Relaxed point defects in Mg2C (Fm-3m)

Each is one defect in a periodic cell, named by the atoms that it adds and removes. Nearby atoms may have rearranged, and its site needn't be the most stable one. Unless it was free, the lattice is the bulk crystal's, which may come from another functional.

B in place of one C atom (BC19Mg40, charge +1, atomic moments summing to 1 μB), relaxed in r2SCAN:
60
Lattice="-2.7109 5.4218 8.1327 8.1327 5.4218 2.7109 -8.1327 5.4218 -2.7109" pbc="T T T"
Mg -6.723 6.841 -1.342
C -2.714 2.711 -0.007
C -5.424 5.414 -0.009
C -2.737 8.109 -0.002
Mg -1.361 4.08 1.334
Mg 1.349 4.088 1.35
Mg -4.074 6.777 1.336
Mg -1.368 6.76 1.347
Mg -4.071 4.06 1.352
Mg 4.04 4.066 1.365
Mg -6.778 6.771 1.363
Mg 1.339 6.762 1.366
Mg 4.047 6.772 1.366
Mg -1.396 9.433 1.382
Mg 1.387 9.428 1.41
Mg -4.086 9.483 1.353
C -0.004 2.714 2.707
C -2.718 5.419 2.695
C 2.699 5.424 2.714
C -5.424 8.131 2.705
C -0.004 8.119 2.726
C -2.713 10.849 2.722
Mg -1.368 4.074 4.037
Mg -4.063 6.786 4.035
Mg -9.436 9.447 4.011
Mg 1.352 4.06 4.063
Mg -1.364 6.779 4.05
Mg 1.344 6.777 4.07
Mg 4.039 6.773 4.071
Mg 6.721 6.821 4.117
Mg -6.753 9.496 4.057
Mg -4.059 9.492 4.058
Mg -1.35 9.49 4.079
Mg 1.349 9.482 4.094
Mg -4.064 12.208 4.066
Mg -1.345 12.196 4.091
C 0 5.418 5.406
C -2.71 8.15 5.402
C 2.712 8.137 5.423
C -5.412 10.845 5.415
C 0.005 10.851 5.432
C -2.709 13.555 5.421
Mg -4.1 6.84 6.717
Mg -1.316 6.835 6.746
Mg 1.374 6.785 6.774
Mg -6.76 9.494 6.762
Mg -4.052 9.508 6.761
Mg -1.344 9.508 6.781
Mg 1.36 9.491 6.791
Mg 4.066 9.497 6.765
Mg -6.755 12.2 6.764
Mg -4.061 12.181 6.779
Mg -1.354 12.188 6.794
Mg 1.359 12.208 6.776
B -2.711 5.424 8.131
C 0.023 8.159 8.13
C -2.712 10.844 8.13
C 2.71 10.852 8.137
C 0.001 13.557 8.134
Mg 4.009 9.429 9.471

B in place of one C atom (BC19Mg40, charge +3, atomic moments summing to 1 μB), relaxed in r2SCAN:
60
Lattice="-2.7109 5.4218 8.1327 8.1327 5.4218 2.7109 -8.1327 5.4218 -2.7109" pbc="T T T"
Mg -6.708 6.834 -1.295
C -2.714 2.71 -0.003
C -5.405 5.425 -0.007
C -2.713 8.139 -0.003
Mg -4.069 4.067 1.346
Mg -1.364 4.082 1.331
Mg -4.065 6.781 1.342
Mg -1.364 6.763 1.335
Mg 1.328 4.092 1.359
Mg 4.029 4.065 1.369
Mg -6.773 6.775 1.385
Mg 1.335 6.759 1.361
Mg 4.032 6.779 1.371
Mg -1.421 9.427 1.428
Mg 1.428 9.434 1.416
Mg -4.099 9.499 1.362
C -0.005 2.707 2.708
C -2.718 5.423 2.688
C 2.69 5.42 2.712
C -5.424 8.134 2.707
C -0.001 8.139 2.709
C -2.709 10.851 2.726
Mg -1.373 4.077 4.027
Mg -4.074 6.782 4.029
Mg -1.37 6.773 4.026
Mg -9.42 9.425 3.994
Mg 1.347 4.056 4.061
Mg 1.342 6.784 4.064
Mg 4.031 6.772 4.071
Mg 6.707 6.842 4.135
Mg -6.745 9.497 4.057
Mg -4.057 9.483 4.062
Mg -1.343 9.494 4.1
Mg 1.36 9.487 4.097
Mg -4.061 12.214 4.069
Mg -1.335 12.192 4.101
C -0.005 5.42 5.405
C -2.711 8.13 5.417
C 2.709 8.134 5.42
C -5.402 10.845 5.416
C 0.004 10.842 5.441
C -2.706 13.562 5.418
Mg -4.139 6.837 6.711
Mg -1.294 6.841 6.703
Mg 4.058 9.491 6.743
Mg 1.388 6.771 6.769
Mg -6.744 9.485 6.757
Mg -4.047 9.508 6.767
Mg -1.352 9.505 6.795
Mg 1.353 9.487 6.788
Mg -6.742 12.201 6.757
Mg -4.043 12.181 6.767
Mg -1.349 12.185 6.796
Mg 1.355 12.201 6.781
B -2.713 5.422 8.13
C -0.002 8.13 8.132
C -2.714 10.847 8.13
C 2.693 10.845 8.134
C 0.001 13.557 8.132
Mg 3.994 9.434 9.422

B in place of one C atom (BC19Mg40, charge +2, atomic moments summing to 1.5 μB), relaxed in r2SCAN:
60
Lattice="-2.7109 5.4218 8.1327 8.1327 5.4218 2.7109 -8.1327 5.4218 -2.7109" pbc="T T T"
Mg -6.71 6.838 -1.295
C -2.715 2.712 -0.005
C -5.407 5.425 -0.007
C -2.713 8.138 -0.004
Mg -4.07 4.062 1.346
Mg -1.364 4.085 1.331
Mg -4.068 6.786 1.346
Mg -1.361 6.76 1.333
Mg 1.33 4.087 1.359
Mg 4.029 4.071 1.371
Mg -6.772 6.771 1.389
Mg 1.333 6.761 1.361
Mg 4.03 6.775 1.371
Mg -1.418 9.429 1.424
Mg 1.425 9.43 1.416
Mg -4.1 9.495 1.359
C -0.005 2.708 2.712
C -2.716 5.424 2.685
C 2.687 5.421 2.713
C -5.423 8.135 2.708
C -0.002 8.137 2.711
C -2.708 10.849 2.724
Mg -1.374 4.073 4.028
Mg -4.073 6.777 4.029
Mg -1.373 6.776 4.026
Mg -9.425 9.43 3.996
Mg 1.347 4.06 4.065
Mg 1.345 6.781 4.064
Mg 4.031 6.775 4.069
Mg 6.711 6.838 4.131
Mg -6.745 9.494 4.06
Mg -4.058 9.486 4.063
Mg -1.341 9.492 4.101
Mg 1.36 9.491 4.098
Mg -4.061 12.208 4.064
Mg -1.338 12.195 4.1
C -0.006 5.421 5.404
C -2.711 8.131 5.417
C 2.709 8.133 5.42
C -5.4 10.846 5.416
C 0.003 10.843 5.443
C -2.708 13.56 5.416
Mg -4.138 6.84 6.712
Mg -1.296 6.839 6.705
Mg 4.059 9.497 6.74
Mg 1.388 6.774 6.77
Mg -6.743 9.492 6.758
Mg -4.045 9.507 6.767
Mg -1.353 9.507 6.796
Mg 1.355 9.483 6.783
Mg -6.741 12.197 6.756
Mg -4.044 12.182 6.769
Mg -1.349 12.182 6.796
Mg 1.356 12.206 6.782
B -2.712 5.423 8.13
C 0 8.13 8.132
C -2.712 10.845 8.13
C 2.694 10.845 8.134
C 0.002 13.556 8.133
Mg 3.997 9.431 9.422

B in place of one C atom (BC47Mg96, charge -1), relaxed in r2SCAN:
144
Lattice="5.4218 -10.8435 -5.4218 -5.4218 -5.4218 -10.8435 2.7109 10.8435 -8.1327" pbc="T T T"
Mg 1.359 -9.49 -20.331
Mg 1.354 -6.78 -20.338
Mg 1.354 -4.064 -20.338
Mg 4.069 -4.064 -20.332
Mg 1.361 -1.352 -20.33
C 2.709 -5.423 -18.976
C -0.003 -2.708 -18.973
Mg 1.359 -12.203 -17.624
Mg 1.356 -9.494 -17.621
Mg 1.355 -6.779 -17.626
Mg -1.356 -4.064 -17.621
Mg 1.356 -4.067 -17.625
Mg 4.068 -4.064 -17.623
Mg -1.354 -1.352 -17.62
Mg 1.356 -1.355 -17.621
Mg 4.066 -1.35 -17.625
Mg -1.352 1.359 -17.618
Mg 1.36 1.354 -17.626
Mg -1.353 4.065 -17.616
C 0.001 -10.843 -16.266
C 2.713 -8.136 -16.267
C 0.005 -5.424 -16.275
C -2.708 -2.707 -16.268
C 2.708 -2.715 -16.269
C 0.004 -0.005 -16.262
C -2.709 2.681 -16.235
C 0.026 5.422 -16.236
Mg -1.358 -12.202 -14.907
Mg 1.358 -12.202 -14.907
Mg -1.357 -9.491 -14.908
Mg 1.355 -9.493 -14.911
Mg -1.354 -6.776 -14.913
Mg 1.355 -6.781 -14.915
Mg 4.064 -6.777 -14.912
Mg -1.353 -4.071 -14.912
Mg 1.356 -4.069 -14.916
Mg 4.065 -4.068 -14.908
Mg -1.355 -1.358 -14.906
Mg 1.359 -1.355 -14.911
Mg 4.072 -1.357 -14.914
Mg 6.777 -1.357 -14.915
Mg -1.356 1.353 -14.907
Mg 1.357 1.357 -14.912
Mg 4.073 1.358 -14.914
Mg -1.352 4.064 -14.911
Mg 1.359 4.072 -14.909
C 2.716 -10.838 -13.552
C 0.005 -8.137 -13.561
C -2.679 -5.422 -13.583
C 2.702 -5.429 -13.558
C 0.008 -2.71 -13.558
C 5.392 -2.74 -13.556
C -2.706 -0.002 -13.55
C 2.711 0 -13.556
C 0.001 -13.526 -13.526
C 0.005 2.709 -13.549
Mg 1.349 -12.198 -12.196
Mg -1.355 -9.492 -12.194
Mg 1.354 -9.49 -12.199
Mg 4.065 -9.489 -12.196
Mg -4.064 -6.782 -12.2
Mg -1.357 -6.782 -12.202
Mg 1.35 -6.778 -12.2
Mg 4.062 -6.775 -12.2
Mg -4.061 -4.064 -12.199
Mg -1.356 -4.065 -12.201
Mg 1.353 -4.069 -12.2
Mg 4.063 -4.067 -12.205
Mg -1.351 -1.354 -12.194
Mg 1.36 -1.353 -12.199
Mg 4.068 -1.357 -12.198
Mg 6.775 -1.359 -12.199
Mg -1.351 1.353 -12.199
Mg 1.361 1.356 -12.198
Mg 4.067 1.36 -12.197
Mg 6.773 1.359 -12.2
Mg -1.354 4.067 -12.203
Mg 1.358 4.069 -12.199
Mg 4.066 4.07 -12.204
Mg 1.361 6.776 -12.203
C 0 -10.844 -10.843
C -2.682 -8.16 -10.844
C 2.706 -8.13 -10.85
C 0 -5.422 -10.843
C 5.417 -5.42 -10.849
C -2.68 -2.681 -10.843
C 2.704 -2.712 -10.841
C 0.009 0.007 -10.84
C 5.39 0 -10.817
C 2.706 2.715 -10.838
C -0.005 5.417 -10.846
Mg 1.352 -9.494 -9.49
Mg 4.063 -9.486 -9.488
Mg -1.36 -6.78 -9.484
Mg 1.355 -6.779 -9.486
Mg 4.067 -6.774 -9.491
Mg -4.067 -4.063 -9.483
Mg -1.362 -4.065 -9.485
Mg 1.352 -4.066 -9.488
Mg 4.066 -4.064 -9.493
Mg -1.353 -1.353 -9.49
Mg 1.356 -1.352 -9.483
Mg 4.064 -1.351 -9.486
Mg -1.353 1.355 -9.486
Mg 1.356 1.359 -9.484
Mg 4.066 1.354 -9.486
Mg 1.357 4.072 -9.488
Mg 4.069 4.068 -9.491
Mg 1.353 6.781 -9.491
Mg 4.069 6.78 -9.491
C 2.685 -10.844 -8.163
C 5.42 -8.103 -8.163
C 0 -8.133 -8.133
C 2.708 -5.417 -8.137
C 0.004 -2.707 -8.13
C 5.419 -2.715 -8.13
C 2.706 0.002 -8.124
C -0.002 2.714 -8.131
C 2.711 5.421 -8.133
Mg 4.066 -9.485 -6.782
Mg 1.352 -6.776 -6.772
Mg 4.063 -6.78 -6.78
Mg -1.354 -4.072 -6.774
Mg 1.355 -4.066 -6.778
Mg 4.065 -4.069 -6.778
Mg -1.356 -1.357 -6.776
Mg 1.355 -1.355 -6.773
Mg 4.067 -1.357 -6.777
Mg 1.356 1.357 -6.773
Mg 1.355 4.072 -6.778
Mg 1.353 6.781 -6.775
C 2.683 -8.104 -5.421
C 0.001 -5.422 -5.423
C -2.711 -2.711 -5.422
C 2.714 -2.714 -5.425
C 0.002 0.002 -5.422
Mg 1.35 -4.07 -4.068
Mg -1.358 -1.358 -4.066
Mg 1.357 -1.359 -4.061
Mg 1.357 1.358 -4.06
Mg 1.352 4.069 -4.067
C 2.711 -5.422 -2.711
C -0.001 -2.74 -2.74
B 0.001 0 -0.001

B in place of one C atom (BC47Mg96, atomic moments summing to 0.5 μB), relaxed in r2SCAN:
144
Lattice="5.4218 -10.8435 -5.4218 -5.4218 -5.4218 -10.8435 2.7109 10.8435 -8.1327" pbc="T T T"
Mg 1.359 -9.492 -20.328
Mg 1.36 -6.784 -20.328
Mg 1.356 -4.076 -20.322
Mg 4.076 -4.075 -20.326
Mg 1.349 -1.356 -20.332
C 2.711 -5.422 -18.973
C -0.002 -2.715 -18.978
Mg 1.362 -12.18 -17.629
Mg 1.356 -9.481 -17.622
Mg 1.356 -6.775 -17.62
Mg -1.357 -4.069 -17.621
Mg 1.355 -4.067 -17.617
Mg 4.063 -4.065 -17.617
Mg -1.357 -1.358 -17.619
Mg 1.349 -1.359 -17.622
Mg 4.06 -1.352 -17.625
Mg -1.361 1.348 -17.612
Mg 1.353 1.354 -17.622
Mg -1.341 4.048 -17.587
C 0.001 -10.838 -16.266
C 2.711 -8.131 -16.265
C 0 -5.422 -16.265
C 2.702 -2.714 -16.269
C 0.001 -0.003 -16.266
C 5.394 0 -16.29
C -2.711 2.683 -16.237
Mg -1.354 -12.186 -14.92
Mg 1.366 -12.192 -14.921
Mg -1.351 -9.482 -14.913
Mg 1.358 -9.486 -14.913
Mg -1.351 -6.777 -14.911
Mg 1.357 -6.776 -14.908
Mg 4.063 -6.778 -14.908
Mg -1.355 -4.064 -14.911
Mg 1.352 -4.069 -14.908
Mg 4.06 -4.069 -14.904
Mg -1.36 -1.355 -14.907
Mg 1.346 -1.356 -14.911
Mg 4.041 -1.362 -14.915
Mg 6.723 -1.365 -14.915
Mg -1.36 1.351 -14.905
Mg 1.349 1.357 -14.909
Mg 4.057 1.354 -14.916
Mg -1.35 4.06 -14.893
Mg 1.357 4.07 -14.906
C -0.001 -13.554 -13.555
C 2.713 -10.842 -13.557
C 0.002 -8.135 -13.558
C -2.697 -5.423 -13.565
C 2.705 -5.427 -13.555
C 0.002 -2.712 -13.556
C 5.393 -2.737 -13.554
C 2.704 -0.001 -13.557
C 5.405 2.728 -13.551
C -2.708 0.001 -13.55
C 0.002 2.711 -13.547
Mg 1.36 -12.2 -12.204
Mg -1.352 -9.491 -12.202
Mg 1.357 -9.488 -12.203
Mg 4.066 -9.49 -12.207
Mg -4.023 -6.801 -12.213
Mg -1.336 -6.776 -12.195
Mg 1.36 -6.778 -12.2
Mg 4.065 -6.778 -12.201
Mg -1.347 -4.06 -12.195
Mg 1.358 -4.067 -12.199
Mg 4.063 -4.069 -12.203
Mg -4.052 -4.026 -12.213
Mg -1.352 -1.352 -12.195
Mg 1.353 -1.355 -12.2
Mg 4.058 -1.361 -12.204
Mg 6.763 -1.396 -12.186
Mg -1.354 1.356 -12.198
Mg 1.35 1.356 -12.199
Mg 4.046 1.354 -12.204
Mg 6.733 1.379 -12.186
Mg -1.355 4.069 -12.192
Mg 1.354 4.067 -12.196
Mg 4.063 4.07 -12.197
Mg 1.351 6.778 -12.195
C -0.006 -10.849 -10.854
C 2.709 -8.133 -10.851
C -2.694 -8.15 -10.848
C 0.007 -5.421 -10.842
C 5.419 -5.423 -10.849
C -2.682 -2.685 -10.844
C 2.709 -2.71 -10.842
C 0.006 0.006 -10.844
C 5.408 0.002 -10.834
C 2.709 2.713 -10.841
C -0.002 5.421 -10.842
Mg 1.354 -9.492 -9.493
Mg 4.061 -9.481 -9.506
Mg -1.346 -6.776 -9.483
Mg 1.362 -6.779 -9.49
Mg 4.071 -6.772 -9.494
Mg -4.013 -4.056 -9.483
Mg -1.33 -4.06 -9.484
Mg 1.365 -4.065 -9.488
Mg 4.07 -4.067 -9.492
Mg -1.349 -1.352 -9.495
Mg 1.359 -1.353 -9.491
Mg 4.066 -1.357 -9.488
Mg -1.352 1.357 -9.491
Mg 1.354 1.355 -9.491
Mg 4.062 1.355 -9.488
Mg 1.353 4.065 -9.486
Mg 4.062 4.061 -9.486
Mg 1.345 6.771 -9.478
Mg 4.065 6.764 -9.479
C 5.422 -8.105 -8.162
C 0 -8.132 -8.133
C -2.683 -5.421 -8.108
C 2.71 -5.418 -8.133
C 0.009 -2.707 -8.13
C 5.419 -2.709 -8.131
C 2.711 0 -8.133
C 0 2.71 -8.133
C 2.71 5.417 -8.132
Mg 4.053 -9.468 -6.812
Mg 1.358 -6.776 -6.776
Mg 4.072 -6.769 -6.787
Mg -1.349 -4.069 -6.773
Mg 1.362 -4.062 -6.776
Mg 4.068 -4.063 -6.78
Mg -1.352 -1.356 -6.782
Mg 1.356 -1.354 -6.782
Mg 4.068 -1.352 -6.778
Mg 1.355 1.354 -6.779
Mg 1.355 4.059 -6.777
Mg 1.348 6.758 -6.77
C 0.006 -5.417 -5.412
C -2.711 -2.711 -5.422
C 2.713 -2.706 -5.421
C 0 0.001 -5.425
C 2.713 2.709 -5.424
Mg 1.362 -4.065 -4.067
Mg -1.365 -1.347 -4.072
Mg 1.355 -1.346 -4.077
Mg 1.351 1.362 -4.071
Mg 1.352 4.07 -4.071
C 2.711 -5.422 -2.711
C 0.002 -2.711 -2.711
B 0 0 0

One interstitial H atom (C16HMg32, net moment 0.8 μB), relaxed in r2SCAN with the lattice free:
49
Lattice="-5.4188 5.4419 5.4419 -5.4188 -5.4419 5.4419 5.4188 -5.4419 5.4419" pbc="T T T"
Mg -1.346 -1.364 1.381
Mg -1.346 1.353 1.381
C -2.701 -0.005 2.718
Mg 1.362 -4.059 4.106
Mg -1.346 -1.364 4.055
Mg -1.346 1.353 4.055
C -2.693 -2.733 5.433
C -5.392 -0.005 5.444
C -0.001 -0.005 5.445
Mg -1.295 -1.448 6.717
Mg -1.346 -6.785 6.802
Mg -4.061 -4.093 6.8
Mg -1.346 -4.11 6.802
Mg 1.358 -4.087 6.805
Mg -6.745 -1.363 6.802
Mg -4.056 -1.393 6.772
Mg -6.745 1.352 6.802
Mg -4.056 1.383 6.772
C -2.701 -5.447 8.16
C -5.392 -2.721 8.16
C -0.001 -2.72 8.16
C -8.106 -0.005 8.16
C -2.76 -0.005 8.16
H -1.628 -0.005 8.16
C -5.392 2.711 8.16
Mg -4.061 -6.802 9.52
Mg -1.346 -6.785 9.518
Mg 1.358 -6.807 9.515
Mg -4.061 -4.093 9.52
Mg -1.346 -4.11 9.518
Mg 1.358 -4.087 9.515
Mg -9.453 -1.359 9.514
Mg -6.745 -1.363 9.518
Mg -4.056 -1.393 9.548
Mg -9.453 1.349 9.514
Mg -6.745 1.352 9.518
Mg -1.295 -9.447 9.603
Mg -1.295 -1.448 9.603
C -2.693 -8.162 10.887
C -8.112 -2.72 10.875
C -2.693 -2.733 10.887
C -5.392 -0.005 10.876
C -0.001 -0.005 10.875
Mg -4.034 -6.801 12.248
Mg -4.034 -4.093 12.248
Mg -6.714 -4.005 12.159
Mg -9.48 -1.36 12.242
Mg -4.061 -1.366 12.247
C -5.419 -2.732 13.602

One Mg vacancy (C20Mg39, charge +2), loosely relaxed in r2SCAN:
59
Lattice="-2.7109 5.4218 8.1327 8.1327 5.4218 2.7109 -8.1327 5.4218 -2.7109" pbc="T T T"
Mg -8.277 6.453 -1.241
C -6.291 5.552 -0.504
C -2.829 2.879 -0.125
C -2.798 8.155 -0.017
C -5.207 5.519 0.177
Mg -1.278 3.869 1.232
Mg 1.131 9.073 1.179
Mg 1.294 6.351 1.266
Mg -1.354 6.635 1.33
Mg -4.291 9.6 1.339
Mg 1.474 3.527 1.429
Mg -3.973 4.07 1.425
Mg 3.911 6.868 1.415
Mg -6.918 6.978 1.429
Mg -3.981 6.939 1.488
Mg -1.672 9.318 1.537
C 2.664 5.377 2.65
C -2.749 5.477 2.718
C -0.052 8.13 2.712
C -5.47 8.171 2.698
C -0.077 2.776 2.786
C -2.763 10.784 2.791
Mg -9.397 9.422 3.85
Mg -1.487 4.147 3.946
Mg 1.634 6.891 3.928
Mg 1.18 4.239 3.993
Mg -4.1 9.438 4.041
Mg -6.766 9.594 3.962
Mg -4.177 12.188 4.02
Mg -1.478 12.274 3.951
Mg -4.028 6.74 4.15
Mg -1.283 6.835 4.083
Mg 4.637 6.826 4.064
Mg 1.214 9.493 4.101
Mg -1.428 9.569 4.194
C -0.05 5.466 5.411
C 2.706 8.244 5.377
C -5.514 10.909 5.369
C -0.019 10.914 5.399
C -2.78 13.605 5.392
C -2.746 8.161 5.459
Mg 1.294 6.874 6.648
Mg -6.782 9.5 6.607
Mg -6.887 12.353 6.628
Mg -4.106 9.611 6.716
Mg -1.432 12.213 6.694
Mg -1.333 6.889 6.808
Mg -4.244 6.966 6.793
Mg 3.994 9.498 6.795
Mg 1.326 9.589 6.757
Mg -4.159 12.259 6.751
Mg 1.351 12.28 6.816
Mg -1.386 9.547 6.874
C 0.064 8.217 8.002
C -2.808 10.849 8.034
C -0.055 13.582 8.065
C 2.692 10.916 8.173
Mg 4.017 9.512 9.487
Mg 1.352 9.612 9.457

One Mg vacancy (C20Mg39, charge +1, atomic moments summing to 0.4 μB), loosely relaxed in r2SCAN:
59
Lattice="-2.7109 5.4218 8.1327 8.1327 5.4218 2.7109 -8.1327 5.4218 -2.7109" pbc="T T T"
Mg -8.151 6.485 -1.264
C -6.274 5.523 -0.57
C -2.829 2.873 -0.121
C -2.809 8.167 0.001
C -5.206 5.507 0.214
Mg 1.119 9.144 1.14
Mg -1.293 3.851 1.237
Mg 1.294 6.457 1.28
Mg -1.358 6.646 1.344
Mg -4.281 9.579 1.323
Mg 1.45 3.662 1.421
Mg -3.994 4.086 1.435
Mg -6.863 6.916 1.357
Mg 3.936 6.861 1.385
Mg -4 6.899 1.492
Mg -1.658 9.349 1.541
C 2.666 5.384 2.643
C -2.743 5.474 2.734
C -0.033 8.109 2.691
C -5.48 8.18 2.697
C -0.059 2.795 2.785
C -2.785 10.775 2.805
Mg -9.379 9.4 3.835
Mg -1.474 4.143 3.935
Mg -1.441 12.258 3.919
Mg 1.198 4.202 4.035
Mg 1.624 6.88 3.956
Mg -4.102 9.433 4.03
Mg 1.246 9.534 4.028
Mg -6.763 9.594 4.011
Mg -4.15 12.175 4.027
Mg -1.282 6.83 4.084
Mg 4.634 6.815 4.057
Mg -4.038 6.735 4.157
Mg -1.422 9.564 4.193
C -0.034 5.469 5.421
C 2.711 8.228 5.387
C -5.521 10.913 5.387
C -0.029 10.906 5.388
C -2.777 13.597 5.391
C -2.746 8.155 5.461
Mg 1.325 6.882 6.687
Mg -6.836 9.54 6.678
Mg -4.133 9.619 6.716
Mg 1.31 9.585 6.713
Mg -1.465 12.187 6.688
Mg -7 12.313 6.673
Mg -1.306 6.863 6.82
Mg -4.227 6.962 6.817
Mg 3.992 9.485 6.811
Mg -4.223 12.273 6.758
Mg 1.322 12.282 6.77
Mg -1.41 9.525 6.867
C 0.051 8.242 8.009
C -2.807 10.842 8.057
C -0.068 13.558 8.066
C 2.694 10.913 8.167
Mg 1.359 9.588 9.434
Mg 4.027 9.516 9.505

One interstitial C atom (C21Mg40), relaxed in r2SCAN:
61
Lattice="-2.7109 5.4218 8.1327 8.1327 5.4218 2.7109 -8.1327 5.4218 -2.7109" pbc="T T T"
Mg -6.579 7.003 -1.292
C -2.695 2.682 -0.006
C -5.437 5.422 0.012
C -2.793 8.012 0.009
C -0.453 10.356 -0.015
Mg -4.067 4.046 1.345
Mg -1.366 3.978 1.345
Mg -1.367 6.657 1.332
Mg -4.091 6.751 1.342
Mg -4.157 9.47 1.345
Mg 3.99 4.081 1.367
Mg 1.316 4.189 1.359
Mg -6.789 6.76 1.387
Mg 4.093 6.775 1.366
Mg 1.352 6.869 1.361
Mg -1.548 9.262 1.414
Mg 1.329 9.554 1.368
C 0.01 2.698 2.722
C -2.705 5.393 2.699
C 2.693 5.439 2.715
C -5.441 8.145 2.719
C -0.012 8.148 2.722
C -2.703 10.815 2.709
Mg -4.075 6.78 4.046
Mg -1.372 6.772 4.041
Mg -1.366 4.07 4.058
Mg 1.319 4.059 4.077
Mg 6.801 6.714 4.064
Mg 1.352 6.777 4.07
Mg 4.082 6.757 4.057
Mg -6.792 9.506 4.075
Mg -4.061 9.487 4.058
Mg -1.336 9.493 4.091
Mg 1.366 9.484 4.082
Mg -9.511 9.552 4.066
Mg -4.026 12.205 4.055
Mg -1.34 12.193 4.072
C -0.005 5.449 5.421
C -2.696 8.116 5.407
C 2.731 8.118 5.412
C -5.4 10.824 5.415
C -0.003 10.87 5.432
C -2.718 13.566 5.409
Mg -1.159 7.002 6.719
Mg 4.081 9.503 6.746
Mg -4.035 6.708 6.762
Mg 1.451 6.793 6.784
Mg -4.059 9.393 6.769
Mg -6.8 9.489 6.765
Mg 1.383 9.513 6.789
Mg -1.34 9.608 6.8
Mg -4.024 12.073 6.772
Mg -6.698 12.184 6.761
Mg 1.358 12.217 6.788
Mg -1.342 12.286 6.784
C -2.255 5.909 8.145
C 0.084 8.251 8.122
C -2.71 10.843 8.131
C 2.729 10.843 8.118
C -0.014 13.581 8.137
Mg 3.87 9.259 9.425

C in place of one Mg atom (C21Mg39), loosely relaxed in r2SCAN:
60
Lattice="-2.7109 5.4218 8.1327 8.1327 5.4218 2.7109 -8.1327 5.4218 -2.7109" pbc="T T T"
C -5.65 5.715 -0.744
C -2.741 2.776 -0.012
C -2.754 8.12 -0.03
C -0.152 10.73 -0.03
C -5.325 5.234 0.392
Mg 1.313 1.403 0.498
Mg -1.337 4.067 1.24
Mg 1.492 6.708 1.236
Mg -6.945 6.827 1.201
Mg 1.173 9.366 1.158
Mg 1.352 4.021 1.305
Mg -4.121 9.487 1.293
Mg -1.461 9.467 1.325
Mg -3.947 6.832 1.375
Mg -3.987 3.936 1.527
Mg -1.246 6.748 1.524
C -0.053 2.733 2.608
C -5.451 8.12 2.595
C -2.781 10.853 2.647
C -2.719 5.438 2.706
C 2.721 5.432 2.655
C 0.012 8.169 2.692
Mg -1.314 4.1 3.933
Mg 1.326 6.708 3.921
Mg -9.569 9.77 3.904
Mg 1.357 4.048 3.993
Mg 4.028 6.731 4.042
Mg 6.776 6.756 4.018
Mg -4.096 6.888 4.011
Mg -6.84 9.529 3.983
Mg -1.445 9.528 3.99
Mg -4.119 9.585 4.004
Mg -1.533 12.229 3.996
Mg -4.301 12.295 4.098
Mg 1.222 9.352 4.163
Mg -1.388 6.812 4.423
C 0.046 5.346 5.263
C -2.81 8.26 5.306
C -0.018 10.88 5.316
C 2.639 8.125 5.384
C -5.477 10.862 5.409
C -2.764 13.582 5.383
Mg -6.663 12.432 6.516
Mg 0.972 6.86 6.585
Mg -3.776 6.734 6.662
Mg -1.334 9.369 6.696
Mg -6.739 9.497 6.679
Mg -4.065 9.469 6.695
Mg 1.344 12.229 6.672
Mg -1.354 12.278 6.69
Mg 1.426 9.534 6.787
Mg 4.136 9.602 6.858
Mg -4.04 12.155 6.864
C 0.091 8.314 8.078
C -2.686 10.849 8.105
C 2.745 10.904 8.086
C 0.019 13.594 8.09
Mg 1.526 12.279 9.434
Mg 4.004 9.433 9.492
Mg 1.314 9.639 9.451

C in place of one Mg atom (C21Mg39, charge +1, atomic moments summing to 0.3 μB), loosely relaxed in r2SCAN:
60
Lattice="-2.7109 5.4218 8.1327 8.1327 5.4218 2.7109 -8.1327 5.4218 -2.7109" pbc="T T T"
C -6.201 6.267 -0.505
C -7.154 7.187 -0.386
C -2.757 8.087 -0.054
C -2.626 2.68 -0.007
Mg -1.333 4.051 1.219
Mg 1.478 4.145 1.19
Mg -1.341 9.345 1.222
Mg -3.904 6.71 1.272
Mg 1.477 6.907 1.268
Mg -4.004 9.4 1.301
Mg 1.291 9.683 1.299
Mg -3.96 3.86 1.44
Mg 4.225 6.733 1.498
Mg -6.701 6.679 1.673
Mg -1.193 6.671 1.658
C 0.026 2.688 2.636
C -2.655 5.339 2.709
C 2.754 5.39 2.671
C -5.392 8.114 2.677
C 0.091 8.175 2.658
C -2.708 10.778 2.653
Mg 6.731 6.601 3.914
Mg 1.302 6.682 3.903
Mg -4.051 6.834 3.949
Mg -1.416 9.373 3.9
Mg -1.293 4.033 4.011
Mg -4.099 9.542 4.023
Mg -9.516 9.585 3.981
Mg -6.806 9.55 4.044
Mg -1.46 12.059 4.047
Mg 1.493 4.045 4.051
Mg 1.276 9.339 4.123
Mg 4.002 6.642 4.193
Mg -4.202 12.278 4.213
Mg -1.389 6.699 4.622
C 0.105 5.288 5.297
C -2.772 8.208 5.312
C 2.713 8.106 5.405
C -5.472 10.843 5.45
C 0.003 10.835 5.38
C -2.683 13.532 5.355
Mg -3.87 6.693 6.613
Mg 1.163 6.866 6.598
Mg -1.254 9.346 6.605
Mg -6.91 12.315 6.62
Mg -6.62 9.391 6.711
Mg -3.963 9.434 6.707
Mg -1.395 12.182 6.718
Mg 4.144 9.543 6.78
Mg 1.447 9.575 6.753
Mg -4.166 12.096 6.969
Mg 1.369 12.276 6.973
C 0.129 8.319 7.993
Mg -1.367 6.796 8.116
C -2.682 10.835 8.14
C 2.759 10.866 8.093
C 0.039 13.659 8.152
Mg 4.054 9.393 9.406
Mg 1.4 9.523 9.427
C 5.269 10.688 10.719
